Relaxed structures: HfNCl on SnSe2

In the stack, the two sheets are strained by up to about 3% to share a cell.

The stack (Cl26Hf26N26Se24Sn12), relaxed in r2SCAN+rVV10:
114
Lattice="13.0418 0 0 6.5209 11.2946 0 0 0 26.8536" pbc="T T F"
Se 2.174 0.001 6.979
Se 8.693 0.001 6.98
Se 5.435 1.883 6.98
Se 11.953 1.883 6.98
Se 2.174 3.766 6.981
Se 8.694 3.764 6.981
Se 5.435 5.646 6.981
Se 11.954 5.647 6.982
Se 8.695 7.528 6.98
Se 15.216 7.529 6.982
Se 5.434 9.411 6.979
Se 11.956 9.413 6.981
Sn -0.001 0.001 8.574
Sn 6.522 0.001 8.58
Sn 3.261 1.883 8.579
Sn 9.78 1.883 8.58
Sn 6.521 3.764 8.581
Sn 13.041 3.766 8.58
Sn 3.26 5.646 8.581
Sn 9.781 5.647 8.58
Sn 6.521 7.528 8.578
Sn 13.042 7.53 8.582
Sn 9.782 9.412 8.577
Sn 16.302 9.412 8.58
Se 4.345 0.007 10.177
Se 7.607 1.883 10.185
Se 14.122 1.885 10.174
Se 4.346 3.767 10.183
Se 10.866 3.762 10.182
Se 7.613 5.647 10.181
Se 14.127 5.648 10.184
Se 4.351 7.525 10.179
Se 10.873 7.534 10.18
Se 7.612 9.412 10.169
Se 14.129 9.411 10.183
Se 17.385 11.288 10.176
Cl 11.351 0.755 13.682
Cl 1.821 1.615 13.684
Cl 5.329 2.484 13.673
Cl 8.838 3.358 13.671
Cl 12.353 4.225 13.673
Cl 15.863 5.093 13.671
Cl 6.323 5.964 13.676
Cl 9.835 6.829 13.677
Cl 13.349 7.697 13.67
Cl 16.86 8.575 13.678
Cl 7.328 9.438 13.691
Cl 10.843 10.299 13.681
Cl 14.355 11.177 13.671
Hf 5.828 0.46 15.463
Hf 9.339 1.329 15.463
Hf 12.85 2.197 15.465
Hf 3.32 3.066 15.463
Hf 6.831 3.934 15.462
Hf 10.342 4.804 15.462
Hf 13.853 5.672 15.462
Hf 4.323 6.541 15.463
Hf 7.834 7.41 15.465
Hf 11.346 8.279 15.463
Hf 14.857 9.148 15.462
Hf 18.368 10.017 15.466
Hf 8.837 10.885 15.466
N 0.31 0.171 15.897
N 3.823 1.039 15.895
N 7.333 1.908 15.895
N 10.843 2.777 15.895
N 14.356 3.646 15.894
N 4.825 4.514 15.895
N 8.335 5.382 15.895
N 11.847 6.251 15.894
N 15.358 7.12 15.894
N 5.827 7.988 15.896
N 9.34 8.857 15.896
N 12.851 9.727 15.895
N 16.361 10.597 15.895
N 5.828 0.46 17.601
N 9.339 1.329 17.601
N 12.85 2.198 17.601
N 3.32 3.066 17.601
N 6.831 3.934 17.6
N 10.342 4.804 17.6
N 13.853 5.673 17.601
N 4.322 6.541 17.601
N 7.834 7.41 17.602
N 11.346 8.279 17.6
N 14.857 9.147 17.601
N 18.368 10.017 17.601
N 8.838 10.885 17.601
Hf 0.31 0.17 18.033
Hf 3.822 1.039 18.032
Hf 7.333 1.908 18.032
Hf 10.844 2.777 18.033
Hf 14.355 3.646 18.032
Hf 4.825 4.514 18.032
Hf 8.336 5.382 18.032
Hf 11.847 6.252 18.032
Hf 15.358 7.12 18.032
Hf 5.827 7.989 18.033
Hf 9.34 8.858 18.033
Hf 12.851 9.727 18.032
Hf 16.361 10.596 18.033
Cl 11.346 0.749 19.82
Cl 1.813 1.619 19.818
Cl 5.326 2.489 19.819
Cl 8.838 3.356 19.818
Cl 12.35 4.225 19.819
Cl 15.859 5.092 19.819
Cl 6.329 5.961 19.819
Cl 9.84 6.832 19.818
Cl 13.351 7.699 19.819
Cl 16.863 8.568 19.818
Cl 7.334 9.436 19.819
Cl 10.845 10.306 19.818
Cl 14.355 11.175 19.82
